Relaxed structures from a DFT study of these cases:
- a 2-atom Mo cluster on monolayer h-BN
- a single Mo adatom on monolayer h-BN
- a 3-atom Mo cluster on monolayer h-BN
- a 4-atom Mo cluster on monolayer h-BN
- a 5-atom Mo cluster on monolayer h-BN
- a 6-atom Mo cluster on monolayer h-BN

They can include metastable forms and reference structures, such as a clean host or a free molecule. Learned potentials proposed many of the starting structures, and made any amorphous part.

A slab (B25MoN25, net moment 6 μB), relaxed in r2SCAN+rVV10:
51
Lattice="12.4975 0 0 6.2488 10.8232 0 0 0 18.5" pbc="T T F"
B 0 0.002 1.996
B 2.5 0 2.004
B 4.999 0 2.008
B 7.498 0 2.005
B 9.998 0.002 1.997
N 1.25 0.722 2.002
N 3.749 0.722 2.007
N 6.249 0.722 2.007
N 8.748 0.722 2.003
N 11.248 0.722 2
B 1.25 2.165 2.005
B 3.749 2.164 2.005
B 6.249 2.164 2.006
B 8.748 2.165 2.005
B 11.248 2.165 2.005
N 2.499 2.886 2.004
N 4.999 2.886 2.003
N 7.499 2.886 2.004
N 9.998 2.886 2.006
N 12.497 2.886 2.006
B 2.499 4.329 2
B 4.999 4.328 1.996
B 7.499 4.329 2
B 9.998 4.329 2.006
B 12.497 4.329 2.006
N 6.249 5.05 1.991
N 3.749 5.05 1.992
N 8.748 5.051 2.002
N 11.248 5.051 2.007
N 13.747 5.051 2.002
B 6.252 6.491 1.988
B 8.75 6.493 1.999
B 11.248 6.494 2.006
B 13.746 6.493 2
B 16.243 6.491 1.989
N 4.999 7.215 1.982
N 7.499 7.215 1.988
N 9.998 7.215 2.004
N 12.497 7.215 2.004
N 14.996 7.215 1.99
B 7.5 8.659 1.992
B 9.998 8.658 2.006
B 12.497 8.658 2.006
B 14.996 8.659 1.994
B 17.496 8.662 1.989
N 6.25 9.381 1.985
N 8.749 9.38 2.002
N 11.248 9.38 2.008
N 13.747 9.38 2.002
N 16.246 9.381 1.987
Mo 5.066 7.621 5.024

A slab (B25MoN25, net moment 6 μB), relaxed in r2SCAN+rVV10:
51
Lattice="12.4975 0 0 6.2488 10.8232 0 0 0 18.5" pbc="T T F"
B 0 -0.001 2.006
B 2.499 0 2.007
B 4.999 0.001 2.006
B 7.498 0.001 2.004
B 9.998 0 2.005
N 1.249 0.721 2.005
N 3.749 0.721 2.007
N 6.249 0.722 2.005
N 8.748 0.722 2.002
N 11.248 0.722 2.002
B 1.251 2.163 1.999
B 3.749 2.164 2.007
B 6.248 2.164 2.005
B 8.747 2.164 1.996
B 11.247 2.164 1.991
N 2.5 2.886 2.003
N 4.999 2.886 2.007
N 7.498 2.886 1.998
N 9.998 2.886 1.985
N 12.498 2.885 1.986
B 2.5 4.329 2
B 4.999 4.329 2.007
B 7.497 4.329 1.997
B 9.995 4.328 1.982
B 12.501 4.327 1.984
N 3.749 5.051 2.007
N 6.248 5.05 2.004
N 8.747 5.05 1.985
N 11.249 5.051 1.975
N 13.748 5.051 1.989
B 3.75 6.494 2.008
B 6.248 6.494 2.006
B 8.748 6.494 1.993
B 11.248 6.497 1.985
B 13.748 6.495 1.995
N 4.999 7.216 2.01
N 7.499 7.215 2.003
N 9.998 7.216 1.989
N 12.498 7.216 1.99
N 14.997 7.216 2.006
B 4.999 8.659 2.011
B 7.499 8.658 2.007
B 9.998 8.66 2
B 12.497 8.66 1.999
B 14.997 8.659 2.007
N 6.249 9.38 2.011
N 8.749 9.38 2.006
N 11.248 9.381 2.002
N 13.747 9.381 2.002
N 16.247 9.38 2.011
Mo 11.277 5.015 5.089

A slab (B25MoN25, net moment 6 μB), relaxed in PBEsol:
51
Lattice="12.5185 0 0 6.2592 10.8413 0 0 0 18.5311" pbc="T T F"
B 2.504 0 2.001
B 5.007 0 1.998
B 7.511 0 2.002
B 10.014 0.004 2.01
B 12.519 0.004 2.009
N 1.253 0.724 2.001
N 3.756 0.723 1.998
N 6.259 0.723 1.999
N 8.762 0.724 2.003
N 11.267 0.724 2.009
B 1.252 2.169 2.001
B 3.755 2.168 2
B 6.259 2.168 2
B 8.763 2.169 2.001
B 11.267 2.17 2.004
N 2.504 2.891 1.999
N 5.008 2.891 2.001
N 7.511 2.891 1.999
N 10.014 2.891 2.001
N 12.519 2.891 2.001
B 2.502 4.335 2.002
B 5.007 4.334 2.006
B 7.513 4.335 2.002
B 10.016 4.336 2
B 12.518 4.336 2.001
N 3.755 5.057 2.004
N 6.26 5.058 2.003
N 8.763 5.059 2.001
N 11.267 5.06 1.998
N 13.77 5.059 2.002
B 6.265 6.5 2.014
B 8.766 6.504 2.002
B 11.267 6.505 1.998
B 13.769 6.504 2.004
B 16.268 6.499 2.013
N 5.007 7.225 2.011
N 7.513 7.228 2.004
N 10.015 7.228 1.998
N 12.518 7.228 1.999
N 15.021 7.228 2.007
B 7.513 8.674 2.007
B 10.016 8.673 1.998
B 12.518 8.673 1.999
B 15.02 8.674 2.01
B 17.526 8.68 2.033
N 6.261 9.399 2.01
N 8.763 9.395 1.999
N 11.267 9.396 1.997
N 13.771 9.396 2.001
N 16.272 9.399 2.013
Mo 5.098 7.672 4.718

A slab (B25MoN25, net moment 6 μB), relaxed in rev-vdW-DF2:
51
Lattice="12.5465 0 0 6.2732 10.8656 0 0 0 18.5725" pbc="T T F"
B 0 0.002 2.004
B 2.509 0 2.012
B 5.019 0 2.016
B 7.528 0 2.013
B 10.037 0.002 2.005
N 1.255 0.725 2.009
N 3.764 0.724 2.015
N 6.273 0.724 2.015
N 8.782 0.725 2.011
N 11.292 0.725 2.007
B 1.254 2.174 2.012
B 3.764 2.173 2.013
B 6.273 2.173 2.013
B 8.783 2.173 2.013
B 11.292 2.174 2.013
N 2.509 2.897 2.012
N 5.019 2.897 2.011
N 7.528 2.897 2.012
N 10.037 2.898 2.014
N 12.546 2.898 2.014
B 2.508 4.345 2.008
B 5.019 4.345 2.004
B 7.529 4.345 2.008
B 10.037 4.346 2.014
B 12.546 4.346 2.014
N 3.764 5.07 1.999
N 6.273 5.07 1.999
N 8.783 5.071 2.01
N 11.292 5.071 2.014
N 13.801 5.071 2.01
B 6.277 6.517 1.995
B 8.784 6.519 2.007
B 11.292 6.519 2.014
B 13.8 6.519 2.008
B 16.307 6.517 1.997
N 5.019 7.243 1.99
N 7.529 7.244 1.996
N 10.037 7.244 2.012
N 12.546 7.244 2.012
N 15.055 7.244 1.998
B 7.529 8.693 2
B 10.038 8.692 2.013
B 12.546 8.692 2.013
B 15.054 8.693 2.001
B 17.565 8.696 1.997
N 6.274 9.418 1.992
N 8.783 9.417 2.009
N 11.292 9.417 2.015
N 13.801 9.417 2.01
N 16.309 9.418 1.995
Mo 5.085 7.651 5.043

A slab (B25Mo2N25), relaxed in r2SCAN+rVV10:
52
Lattice="12.4975 0 0 6.2488 10.8232 0 0 0 18.5" pbc="T T F"
B 0.001 0 1.999
B 2.5 0 1.99
B 4.997 0 1.982
B 7.495 0.012 2.024
B 10.001 0.002 2.008
N 1.25 0.721 1.996
N 3.749 0.722 1.985
N 6.247 0.724 1.976
N 8.749 0.723 2.017
N 11.248 0.722 2.004
B 1.25 2.164 2.001
B 3.749 2.165 1.992
B 6.248 2.167 1.99
B 8.748 2.169 2.01
B 11.248 2.166 2.007
N 2.499 2.886 1.998
N 4.999 2.887 1.99
N 7.498 2.887 2.002
N 9.998 2.886 2.007
N 12.497 2.886 2.004
B 2.499 4.329 2
B 4.999 4.329 1.997
B 7.499 4.33 2.004
B 9.998 4.33 2.005
B 12.497 4.329 2.002
N 3.749 5.051 1.998
N 6.249 5.051 2
N 8.749 5.051 2.004
N 11.247 5.05 1.998
N 13.747 5.051 2
B 3.752 6.491 2
B 6.25 6.493 2
B 8.749 6.494 2
B 11.246 6.492 1.994
B 13.745 6.491 2.002
N 5 7.215 1.998
N 7.499 7.215 1.997
N 9.998 7.215 1.992
N 12.497 7.213 1.989
N 14.997 7.214 2.002
B 5.004 8.657 1.995
B 7.5 8.658 1.993
B 9.996 8.658 1.982
B 12.485 8.652 2.03
B 15.007 8.652 2.019
N 6.25 9.38 1.994
N 8.748 9.38 1.984
N 11.246 9.38 1.968
N 16.249 9.38 1.995
N 13.749 9.38 2.079
Mo 13.877 9.427 4.698
Mo 12.115 9.238 5.645

A slab (B25Mo2N25), relaxed in r2SCAN+rVV10:
52
Lattice="12.4975 0 0 6.2488 10.8232 0 0 0 18.5" pbc="T T F"
B 0.001 0.001 2.001
B 2.5 0 2.002
B 4.998 0 1.999
B 7.498 0.003 1.999
B 9.999 0.005 1.998
N 1.25 0.721 1.998
N 3.749 0.722 1.998
N 6.249 0.722 1.997
N 8.748 0.722 1.999
N 11.248 0.723 1.996
B 1.25 2.165 1.992
B 3.749 2.164 1.994
B 6.249 2.164 1.998
B 8.748 2.166 2
B 11.248 2.166 1.995
N 2.499 2.886 1.988
N 4.999 2.885 1.992
N 7.498 2.886 1.999
N 9.998 2.887 1.997
N 12.497 2.886 1.987
B 2.498 4.327 1.986
B 5 4.327 1.992
B 7.499 4.329 2.003
B 9.998 4.329 1.998
B 12.496 4.328 1.983
N 3.75 5.049 1.981
N 13.746 5.049 1.971
N 6.249 5.05 2.001
N 8.748 5.051 2.002
N 11.247 5.051 1.99
B 3.758 6.486 2.021
B 6.253 6.492 2.007
B 8.749 6.493 2.002
B 11.246 6.493 1.99
B 13.735 6.487 2.031
N 5.001 7.215 2.013
N 7.499 7.215 2.005
N 9.997 7.216 1.995
N 12.495 7.216 1.984
B 5.002 8.66 2.008
B 7.5 8.658 2.006
B 9.998 8.658 2
B 12.495 8.658 1.998
B 14.996 8.67 2.019
N 6.249 9.38 2.005
N 8.748 9.38 2.003
N 11.248 9.38 1.998
N 13.746 9.381 1.999
N 16.248 9.382 2
N 14.998 7.216 2.078
Mo 15.132 7.291 4.701
Mo 13.851 6.068 5.65

A slab (B25Mo2N25), relaxed in r2SCAN+rVV10:
52
Lattice="12.4975 0 0 6.2488 10.8232 0 0 0 18.5" pbc="T T F"
B 0 0 1.985
B 2.498 0 1.999
B 4.997 0.003 2.008
B 7.502 0.013 2.028
B 10 0.001 1.976
N 1.25 0.722 1.994
N 3.749 0.722 2.003
N 6.248 0.722 2.01
N 8.75 0.723 1.962
N 11.248 0.722 1.977
B 1.25 2.165 1.999
B 3.749 2.166 2.007
B 6.249 2.168 2.006
B 8.749 2.166 1.981
B 11.247 2.165 1.985
N 2.5 2.886 2.005
N 4.999 2.886 2.006
N 7.499 2.886 1.997
N 9.998 2.887 1.983
N 12.497 2.886 1.993
B 2.501 4.329 2.007
B 5 4.329 2.008
B 7.498 4.329 2.002
B 9.997 4.329 1.993
B 12.497 4.328 1.998
N 3.75 5.05 2.007
N 6.249 5.051 2.006
N 8.748 5.051 1.997
N 11.247 5.05 1.995
N 13.747 5.05 2.003
B 3.752 6.492 2.008
B 6.249 6.494 2.002
B 8.747 6.493 1.999
B 11.245 6.491 1.999
B 13.749 6.49 2.008
N 4.999 7.215 1.998
N 7.498 7.215 1.998
N 9.998 7.215 1.999
N 12.497 7.213 2.002
N 14.998 7.214 2.012
B 5.001 8.658 1.982
B 7.498 8.658 1.994
B 9.994 8.657 2
B 12.487 8.652 2.025
B 15.01 8.655 2.028
N 6.249 9.38 1.983
N 8.748 9.38 1.995
N 11.246 9.38 2.004
N 16.249 9.38 1.964
N 13.747 9.38 2.082
Mo 13.63 9.313 4.693
Mo 15.125 10.245 5.657

A slab (B25Mo2N25), relaxed in r2SCAN+rVV10:
52
Lattice="12.4975 0 0 6.2488 10.8232 0 0 0 18.5" pbc="T T F"
B 0.001 0.003 2.005
B 2.501 0 2.001
B 4.999 0 1.989
B 7.497 0.001 1.977
B 9.997 0.014 2.026
N 1.25 0.721 2.002
N 3.749 0.722 1.996
N 6.249 0.722 1.98
N 8.747 0.723 1.96
N 11.249 0.723 1.994
B 1.249 2.165 2.004
B 3.749 2.165 2
B 6.249 2.165 1.986
B 8.748 2.167 1.978
B 11.247 2.167 1.997
N 2.499 2.886 2.005
N 4.999 2.886 1.994
N 7.499 2.887 1.981
N 9.998 2.887 1.992
N 12.497 2.886 2.001
B 2.498 4.328 2.008
B 4.999 4.328 1.998
B 7.499 4.329 1.992
B 9.998 4.33 2
B 12.497 4.329 2.006
N 6.249 5.05 1.993
N 3.749 5.051 2.005
N 8.748 5.051 1.996
N 11.248 5.051 2.005
N 13.747 5.051 2.009
B 3.749 6.49 2.01
B 6.252 6.491 1.997
B 8.75 6.493 2
B 11.248 6.494 2.004
B 13.744 6.492 2.012
N 5 7.213 1.998
N 7.499 7.215 1.999
N 9.998 7.215 2
N 12.498 7.215 2.002
N 14.997 7.214 2.02
B 5.01 8.652 2.023
B 7.503 8.657 2.002
B 9.999 8.658 1.997
B 12.495 8.658 1.988
B 14.985 8.655 2.026
N 6.251 9.38 2.007
N 8.749 9.38 1.998
N 11.248 9.381 1.988
N 13.745 9.38 1.971
N 16.247 9.379 2.08
Mo 16.321 9.299 4.701
Mo 15.263 10.725 5.639

A slab (B25Mo2N25), relaxed in r2SCAN+rVV10:
52
Lattice="12.4975 0 0 6.2488 10.8232 0 0 0 18.5" pbc="T T F"
B -0.001 0 2.01
B 7.5 -0.001 2.008
B 9.998 0 2.016
N 1.25 0.721 1.999
N 3.749 0.72 1.979
N 6.249 0.721 1.996
N 8.748 0.722 2.011
N 11.247 0.721 2.013
B 3.749 2.159 1.975
B 6.254 2.162 1.99
B 8.749 2.164 2.007
B 11.247 2.164 2.009
B 13.742 2.161 1.994
N 2.499 2.886 1.982
N 5 2.886 1.977
N 7.499 2.886 1.995
N 9.998 2.886 2.007
N 12.497 2.886 1.998
B 5.005 4.332 1.978
B 7.501 4.329 1.994
B 9.998 4.329 2.006
B 12.495 4.329 1.996
B 14.991 4.332 1.979
N 3.749 5.051 1.993
N 6.25 5.052 1.98
N 8.749 5.051 2.002
N 11.248 5.051 2.002
N 13.746 5.052 1.98
B 6.25 6.496 2
B 8.748 6.494 2.006
B 11.248 6.494 2.006
B 13.747 6.496 2
B 16.247 6.501 2.004
N 4.999 7.216 2.005
N 7.498 7.216 2.005
N 9.998 7.215 2.006
N 12.498 7.215 2.005
N 14.997 7.216 2.004
B 4.999 8.66 2.014
B 7.498 8.659 2.009
B 9.998 8.658 2.006
B 12.498 8.659 2.008
B 14.997 8.66 2.013
N 6.249 9.38 2.011
N 8.748 9.38 2.004
N 11.248 9.38 2.003
N 13.747 9.38 2.01
N 16.247 9.38 2.015
B 8.747 10.821 1.996
B 11.249 10.821 1.995
Mo 3.722 3.708 4.763
Mo 3.643 3.943 6.77

A slab (B25Mo2N25), relaxed in PBEsol:
52
Lattice="12.5185 0 0 6.2592 10.8413 0 0 0 18.5311" pbc="T T F"
B 0 0 1.977
B 2.503 0 1.988
B 5.005 0.004 2.023
B 10.016 0.001 2.002
N 1.252 0.723 1.978
N 3.755 0.723 1.999
N 6.257 0.725 2.039
N 8.765 0.726 1.991
N 11.267 0.723 1.977
B 1.252 2.168 1.983
B 3.755 2.17 1.998
B 6.259 2.172 2.014
B 8.764 2.171 1.987
B 11.267 2.168 1.977
N 2.504 2.891 1.991
N 5.007 2.892 2
N 7.511 2.892 1.997
N 10.015 2.892 1.974
N 12.519 2.891 1.978
B 2.505 4.336 1.999
B 5.008 4.337 1.998
B 7.511 4.337 1.992
B 10.014 4.336 1.98
B 12.518 4.335 1.987
N 3.756 5.059 2.001
N 6.259 5.059 1.994
N 8.763 5.059 1.983
N 11.266 5.059 1.984
N 13.771 5.059 1.999
B 3.759 6.502 2.015
B 6.259 6.504 1.992
B 8.761 6.504 1.987
B 11.263 6.501 1.999
B 13.772 6.5 2.023
N 5.008 7.227 1.998
N 7.511 7.227 1.983
N 10.014 7.227 1.994
N 12.518 7.224 2.024
N 15.023 7.225 2.042
B 5.01 8.673 1.988
B 7.51 8.673 1.981
B 10.01 8.672 2
N 6.26 9.396 1.975
N 8.762 9.396 1.985
N 11.263 9.397 2.025
N 16.278 9.396 1.992
B 7.515 0.017 2.082
B 12.505 8.665 2.071
B 15.039 8.668 2.082
N 13.771 9.396 2.137
Mo 13.624 9.31 4.602
Mo 15.033 10.182 5.563

A slab (B25Mo2N25), relaxed in rev-vdW-DF2:
52
Lattice="12.5465 0 0 6.2732 10.8656 0 0 0 18.5725" pbc="T T F"
B 0 0 1.986
B 2.508 0 2.002
B 5.017 0.003 2.019
B 10.038 0.001 1.986
N 1.255 0.724 1.995
N 3.764 0.725 2.009
N 6.272 0.726 2.026
N 8.784 0.727 1.974
N 11.292 0.724 1.978
B 1.254 2.173 2.001
B 3.764 2.174 2.012
B 6.273 2.176 2.015
B 8.783 2.175 1.986
B 11.292 2.173 1.986
N 2.509 2.897 2.009
N 5.018 2.898 2.013
N 7.528 2.898 2.003
N 10.037 2.898 1.984
N 12.546 2.897 1.995
B 2.51 4.346 2.013
B 5.019 4.346 2.013
B 7.528 4.346 2.006
B 10.036 4.345 1.995
B 12.546 4.345 2.002
N 3.764 5.07 2.014
N 6.273 5.071 2.011
N 8.782 5.071 2.001
N 11.291 5.07 1.998
N 13.801 5.07 2.01
B 3.767 6.517 2.017
B 6.273 6.519 2.007
B 8.781 6.518 2.004
B 11.289 6.516 2.006
B 13.803 6.516 2.02
N 5.019 7.243 2.005
N 7.528 7.243 2.001
N 10.037 7.243 2.005
N 12.546 7.242 2.017
N 15.056 7.242 2.028
B 5.02 8.692 1.987
B 7.527 8.692 1.996
B 10.033 8.691 2.006
N 6.274 9.417 1.985
N 8.782 9.417 1.999
N 11.29 9.417 2.018
N 16.313 9.417 1.975
B 7.531 0.014 2.052
B 12.536 8.686 2.05
B 15.07 8.688 2.052
N 13.802 9.417 2.119
Mo 13.689 9.35 4.709
Mo 15.117 10.236 5.643

A slab (B25Mo2N25), relaxed in PBEsol:
52
Lattice="12.5185 0 0 6.2592 10.8413 0 0 0 18.5311" pbc="T T F"
B -0.001 0 2.002
B 7.513 -0.001 1.985
B 10.015 0 1.999
N 1.252 0.723 2.003
N 3.755 0.72 1.999
N 6.26 0.722 1.982
N 8.763 0.723 1.988
N 11.267 0.723 2
B 3.756 2.162 2.014
B 6.263 2.164 1.989
B 8.764 2.168 1.987
B 11.266 2.168 1.996
B 13.767 2.166 2.014
N 2.504 2.888 2.032
N 5.008 2.888 2.004
N 7.511 2.891 1.988
N 10.014 2.891 1.986
N 12.518 2.89 2.001
B 5.021 4.33 2.048
B 7.514 4.336 1.996
B 10.015 4.337 1.984
B 12.516 4.336 1.991
N 6.262 5.062 2.017
N 8.763 5.059 1.986
N 11.266 5.059 1.98
N 13.766 5.06 1.994
B 6.261 6.51 2.019
B 8.764 6.505 1.992
B 11.267 6.504 1.984
B 13.769 6.506 2.001
N 5.01 7.231 2.023
N 7.512 7.228 2
N 10.015 7.227 1.987
N 12.519 7.228 1.984
N 15.02 7.23 2.003
B 7.511 8.674 2.001
B 10.015 8.672 1.991
B 12.519 8.673 1.985
B 15.022 8.675 2
B 17.526 8.676 2.011
N 6.26 9.397 2.002
N 8.763 9.395 1.996
N 11.267 9.396 1.986
N 13.77 9.396 1.985
N 16.274 9.397 2.005
B 8.762 10.839 2.001
B 11.268 10.84 1.989
B 15.008 4.333 2.058
N 3.756 5.058 2.116
B 16.273 6.521 2.087
Mo 3.793 4.819 4.595
Mo 15.759 6.34 5.618

A slab (B25Mo2N25), relaxed in rev-vdW-DF2:
52
Lattice="12.5465 0 0 6.2732 10.8656 0 0 0 18.5725" pbc="T T F"
B 2.509 -0.001 2.01
B 10.036 0 2.007
B 12.545 0 2.011
N 1.255 0.724 2.012
N 3.765 0.724 2.004
N 6.274 0.724 1.999
N 8.782 0.725 2.004
N 11.291 0.724 2.01
B 3.764 2.169 2.007
B 6.277 2.17 2.001
B 8.784 2.173 2.006
B 11.291 2.172 2.01
B 13.797 2.17 2.013
N 2.509 2.896 2.018
N 5.02 2.895 2.002
N 7.528 2.898 2.004
N 10.037 2.897 2.006
N 12.546 2.897 2.008
B 5.028 4.341 2.028
B 7.531 4.346 2.007
B 10.038 4.346 2.005
B 12.544 4.346 1.999
B 15.044 4.343 2.032
N 6.274 5.071 2.01
N 8.783 5.07 2.005
N 11.292 5.071 1.999
N 13.798 5.071 1.99
B 6.274 6.523 2.009
B 8.782 6.519 2.008
B 11.292 6.519 2.001
B 13.801 6.521 1.994
B 16.31 6.533 2.045
N 5.02 7.245 2.006
N 7.528 7.245 2.008
N 10.037 7.244 2.005
N 12.547 7.243 1.996
N 15.055 7.245 1.989
B 5.019 8.695 2.006
B 7.527 8.693 2.01
B 10.037 8.692 2.007
B 12.547 8.692 1.999
B 15.056 8.694 1.996
N 6.273 9.418 2.007
N 8.783 9.417 2.009
N 11.292 9.416 2.002
N 13.801 9.417 1.996
N 16.311 9.418 2.002
B 11.293 10.863 2.003
B 13.802 10.864 2.001
N 3.764 5.07 2.086
Mo 3.773 4.875 4.709
Mo 15.77 6.422 5.71

A slab (B25Mo3N25, net moment 2 μB), relaxed in r2SCAN+rVV10:
53
Lattice="12.4975 0 0 6.2488 10.8232 0 0 0 18.5" pbc="T T F"
B 9.998 0.001 1.939
N 8.752 0.723 1.924
B 8.751 2.165 1.9
B 11.245 2.166 1.93
N 7.502 2.888 1.891
N 9.998 2.886 1.891
N 12.494 2.889 1.943
B 5.001 4.333 1.927
B 7.5 4.329 1.888
B 9.999 4.327 1.896
B 12.497 4.329 1.93
N 8.749 5.047 1.89
N 11.249 5.047 1.915
N 3.749 5.051 1.933
N 6.249 5.051 1.902
N 13.747 5.052 1.945
B 3.749 6.494 1.939
B 6.246 6.49 1.932
N 4.999 7.215 1.941
B 7.505 0.007 1.995
B 12.491 0.011 2.042
N 6.268 0.731 2.042
N 11.243 0.724 1.951
B 3.751 2.186 2.01
B 6.26 2.166 1.96
B 13.735 2.165 2.032
N 2.495 2.891 2.006
N 5.004 2.891 1.958
B 14.995 4.333 1.957
B 8.752 6.484 1.959
B 11.246 6.485 1.984
B 13.749 6.492 1.966
N 7.497 7.208 1.968
N 9.999 7.195 2.031
N 12.499 7.212 2.009
N 14.998 7.215 1.958
B 7.48 8.646 2.034
B 15 8.658 1.973
B 17.492 8.658 1.969
N 6.242 9.382 2.025
N 13.752 9.381 2.018
N 16.246 9.38 1.955
N 1.227 0.735 2.144
B 12.514 8.649 2.072
N 3.754 0.745 2.161
N 8.731 9.363 2.183
N 11.264 9.369 2.243
B 5.024 0.023 2.287
B 9.993 8.624 2.275
B 2.482 0.013 2.38
Mo 3.735 0.751 4.422
Mo 8.765 9.419 4.453
Mo 10.954 9.566 4.567

A slab (B25Mo3N25, net moment 2 μB), relaxed in r2SCAN+rVV10:
53
Lattice="12.4975 0 0 6.2488 10.8232 0 0 0 18.5" pbc="T T F"
N 13.764 9.389 1.909
B 2.492 0.003 2.008
B 7.505 0.006 1.961
B 9.999 0.002 1.952
B 12.496 0.003 1.969
N 1.246 0.726 1.988
N 3.75 0.72 2.049
N 6.251 0.722 2.013
N 8.751 0.725 1.958
N 11.247 0.724 1.958
B 1.25 2.166 2.003
B 3.749 2.163 2.046
B 6.249 2.165 2.026
B 8.748 2.166 1.98
B 11.248 2.165 1.97
N 2.501 2.886 2.028
N 4.999 2.885 2.049
N 7.497 2.885 2.005
N 9.997 2.885 1.97
N 12.498 2.886 1.984
B 2.502 4.327 2.03
B 4.999 4.328 2.044
B 7.496 4.327 2.015
B 9.996 4.324 1.975
B 12.5 4.325 1.987
N 8.747 5.047 1.999
N 11.248 5.039 1.955
N 3.75 5.05 2.038
N 6.248 5.05 2.034
N 13.748 5.051 2.016
B 3.751 6.493 2.014
B 6.247 6.493 2.018
B 8.74 6.485 2.018
B 11.243 6.473 1.988
B 13.758 6.489 2.023
N 4.999 7.215 2.002
N 7.497 7.216 2.015
N 9.999 7.204 1.997
N 12.498 7.218 2.019
N 14.999 7.216 1.993
B 4.998 8.659 1.974
B 7.49 8.664 1.981
B 12.524 8.673 1.97
B 15.005 8.66 1.95
N 6.243 9.383 1.969
N 8.726 9.393 1.98
N 11.257 9.374 2.044
N 16.25 9.382 1.951
B 5.002 0.011 2.059
B 9.969 8.665 2.113
Mo 11.194 8.107 4.032
Mo 9.078 8.263 5.327
Mo 10.8 9.157 6.041

A slab (B25Mo3N25, net moment 2 μB), relaxed in r2SCAN+rVV10:
53
Lattice="12.4975 0 0 6.2488 10.8232 0 0 0 18.5" pbc="T T F"
B 9.998 0 1.945
N 8.749 0.721 1.941
B 9.998 4.33 1.933
N 8.752 5.053 1.943
N 11.244 5.052 1.915
B 8.751 6.495 1.925
B 11.245 6.494 1.893
N 7.502 7.218 1.943
N 9.998 7.215 1.885
N 12.494 7.217 1.885
B 7.5 8.658 1.933
B 9.997 8.656 1.894
B 12.496 8.658 1.886
B 14.995 8.663 1.931
N 8.748 9.376 1.915
N 11.248 9.376 1.887
N 13.747 9.38 1.905
N 16.247 9.381 1.941
B 13.75 10.819 1.932
N 1.248 0.718 2.019
N 3.749 0.701 2.037
N 6.251 0.714 1.964
N 11.247 0.721 1.966
B 6.267 2.151 2.025
B 8.753 2.164 1.966
B 11.245 2.164 1.976
N 7.505 2.887 2.014
N 9.999 2.886 1.953
N 12.493 2.887 2.019
B 7.505 4.339 2.035
B 12.491 4.336 1.989
N 13.729 5.06 2.036
B 6.261 6.494 2.035
B 13.736 6.495 1.956
B 16.244 6.517 2.024
N 5.003 7.22 2.014
N 14.991 7.221 1.962
B 5.001 8.663 1.966
N 6.249 9.381 1.953
B 6.247 10.821 1.975
B 8.751 10.814 1.99
B 11.243 10.813 1.958
B 13.73 2.155 2.076
N 6.271 5.064 2.144
N 2.484 2.877 2.243
N 5.017 2.87 2.171
N 3.744 5.075 2.167
B 3.756 2.131 2.281
B 14.972 4.352 2.281
B 5.017 4.34 2.377
Mo 5.003 2.905 4.438
Mo 3.767 5.053 4.432
Mo 2.801 3.061 4.563

A slab (B25Mo3N25, net moment 2 μB), relaxed in r2SCAN+rVV10:
53
Lattice="12.4975 0 0 6.2488 10.8232 0 0 0 18.5" pbc="T T F"
B 9.998 0.002 1.89
N 8.752 0.724 1.89
N 11.244 0.724 1.893
B 8.75 2.167 1.897
B 11.246 2.167 1.9
N 7.501 2.889 1.916
N 9.998 2.887 1.89
N 12.495 2.889 1.921
B 7.5 4.329 1.932
B 9.998 4.327 1.928
B 12.497 4.329 1.936
N 6.248 5.05 1.946
N 8.748 5.047 1.944
N 11.248 5.046 1.947
N 13.748 5.05 1.949
B 3.749 6.494 1.937
N 4.999 7.215 1.935
N 14.998 7.215 1.936
B 15.002 8.658 1.931
B 17.491 8.658 1.931
N 16.247 9.38 1.904
B 7.505 0.009 1.96
B 12.491 0.009 1.964
N 1.232 0.733 2.044
N 6.266 0.733 2.035
B 6.258 2.167 1.987
B 13.738 2.167 1.994
N 2.497 2.89 2.018
N 5.002 2.889 2.012
B 4.999 4.332 1.967
B 14.996 4.332 1.97
N 3.749 5.051 1.956
B 6.246 6.489 1.961
B 8.754 6.484 2.034
B 11.242 6.484 2.036
B 13.75 6.49 1.964
N 7.496 7.209 2.013
N 12.5 7.209 2.018
B 7.478 8.649 2.021
B 12.519 8.649 2.03
N 6.241 9.382 1.967
N 13.755 9.383 1.967
B 3.749 2.184 2.071
N 9.998 7.19 2.14
N 3.75 0.74 2.237
N 8.725 9.372 2.165
N 11.272 9.373 2.178
B 2.468 0.01 2.285
B 5.031 0.011 2.279
B 9.997 8.637 2.377
Mo 8.75 9.364 4.43
Mo 11.227 9.384 4.448
Mo 3.748 0.384 4.555

A slab (B25Mo3N25, net moment 2 μB), relaxed in r2SCAN+rVV10:
53
Lattice="12.4975 0 0 6.2488 10.8232 0 0 0 18.5" pbc="T T F"
N 1.236 0.73 1.927
N 6.261 0.729 1.947
B 2.475 0.014 1.974
B 5.021 0.007 1.984
B 7.505 0.002 1.973
B 9.998 0 1.992
B 12.49 0.002 1.977
N 3.746 0.719 2.021
N 8.751 0.722 1.977
N 11.245 0.722 1.975
B 3.748 2.177 2.03
B 6.253 2.168 1.987
B 8.749 2.165 1.975
B 11.246 2.165 1.966
B 13.742 2.17 1.965
N 2.498 2.887 2.003
N 4.999 2.886 2.02
N 7.5 2.888 1.985
N 9.997 2.886 1.966
N 12.495 2.888 1.965
B 4.999 4.331 2.034
B 7.498 4.329 2.003
B 9.997 4.327 1.97
B 12.497 4.329 1.979
B 14.997 4.331 2.019
N 8.747 5.047 1.984
N 11.248 5.046 1.967
N 3.749 5.051 2.043
N 6.249 5.051 2.029
N 13.747 5.05 2.004
B 3.75 6.494 2.049
B 6.249 6.494 2.046
B 8.749 6.487 1.994
B 11.247 6.486 1.971
B 13.748 6.492 2.015
N 7.499 7.216 2.042
N 9.998 7.195 1.952
N 12.498 7.213 1.998
N 14.997 7.215 2.037
B 10.007 8.632 2.042
B 12.509 8.654 2.002
B 14.999 8.658 2.02
B 17.495 8.658 2.037
N 6.248 9.382 2.026
N 8.749 9.388 2.045
N 11.253 9.383 1.958
N 13.751 9.381 1.994
N 16.247 9.38 2.017
N 4.999 7.216 2.055
B 7.488 8.654 2.057
Mo 9.999 10.012 4.021
Mo 11.417 8.594 5.481
Mo 9.788 9.569 6.277
